Relaxed surfaces of Al3Pd17Fe10 (Cmmm)

Miller indices refer to the conventional cell with roughly a = 3.9 Å, b = 19.4 Å, c = 11.1 Å. A slab's termination, or an adsorbate's site, needn't be the most stable one. Unless it was free, the lattice is the bulk crystal's, which may come from another functional.

A (001) slab (3 Al, 10 Fe and 17 Pd atoms, net moment 35.2 μB), relaxed in RPBE with the first 15 atoms held:
30
Lattice="3.9416 0 0 1.9708 9.8547 0 0 0 23.8053" pbc="T T F"
Pd 1.971 1.793 5.736
Pd 3.942 8.062 5.736
Al 3.942 3.619 6.038
Al 1.971 6.235 6.038
Al 0 0 6.1
Pd 1.971 3.953 7.63
Pd 3.942 5.902 7.63
Pd 1.971 0 7.938
Pd 3.942 1.943 7.89
Pd 1.971 7.911 7.89
Fe 3.942 3.987 9.619
Fe 1.971 5.868 9.619
Fe 0 0 9.728
Fe 1.971 2.051 9.694
Fe 3.942 7.803 9.694
Pd 1.971 0 11.523
Pd 3.942 1.991 11.519
Pd 1.971 3.957 11.519
Pd 3.942 5.898 11.519
Pd 1.971 7.864 11.519
Fe 0 0 13.402
Fe 1.971 1.977 13.406
Fe 3.942 3.942 13.416
Fe 1.971 5.913 13.416
Fe 3.942 7.877 13.406
Pd 1.971 0 15.169
Pd 3.942 1.968 15.18
Pd 1.971 3.94 15.185
Pd 3.942 5.914 15.185
Pd 1.971 7.887 15.18

A (001) slab (6 Al, 20 Fe and 34 Pd atoms, net moment 70.8 μB), relaxed in RPBE with the first 30 atoms held:
60
Lattice="7.8832 0 0 1.9708 9.8547 0 0 0 23.8053" pbc="T T F"
Pd 1.971 0 6.126
Pd 5.912 0 6.126
Pd 3.942 1.965 6.112
Pd 7.883 1.965 6.112
Pd 1.971 3.939 6.102
Pd 5.912 3.939 6.102
Pd 3.942 5.916 6.102
Pd 7.883 5.916 6.102
Pd 1.971 7.89 6.112
Pd 5.912 7.89 6.112
Fe 0 0 7.896
Fe 3.942 0 7.896
Fe 1.971 1.979 7.888
Fe 5.912 1.979 7.888
Fe 3.942 3.944 7.871
Fe 7.883 3.944 7.871
Fe 1.971 5.911 7.871
Fe 5.912 5.911 7.871
Fe 3.942 7.876 7.888
Fe 7.883 7.876 7.888
Pd 1.971 0 9.769
Pd 5.912 0 9.769
Pd 3.942 2.009 9.769
Pd 7.883 2.009 9.769
Pd 1.971 3.967 9.769
Pd 5.912 3.967 9.769
Pd 3.942 5.887 9.769
Pd 7.883 5.887 9.769
Pd 1.971 7.846 9.769
Pd 5.912 7.846 9.769
Fe 0 0 11.547
Fe 3.941 0 11.547
Fe 1.971 2.029 11.607
Fe 5.913 2.029 11.606
Fe 3.942 7.826 11.607
Fe 7.883 7.826 11.606
Fe 3.942 4.003 11.67
Fe 7.884 4.004 11.67
Fe 1.971 5.852 11.67
Fe 5.912 5.851 11.67
Pd 1.971 0 13.363
Pd 5.913 0 13.361
Pd 3.942 1.945 13.4
Pd 7.884 1.945 13.4
Pd 1.971 7.91 13.4
Pd 5.912 7.91 13.401
Pd 1.971 3.953 13.66
Pd 5.912 3.952 13.658
Pd 3.942 5.902 13.66
Pd 7.884 5.902 13.658
Al 0.002 0.003 15.187
Al 5.91 9.852 15.187
Al 3.943 3.622 15.258
Al 7.881 3.621 15.257
Al 1.97 6.233 15.258
Al 5.914 6.234 15.257
Pd 1.974 1.801 15.559
Pd 5.911 1.798 15.559
Pd 3.939 8.054 15.559
Pd 7.885 8.057 15.56
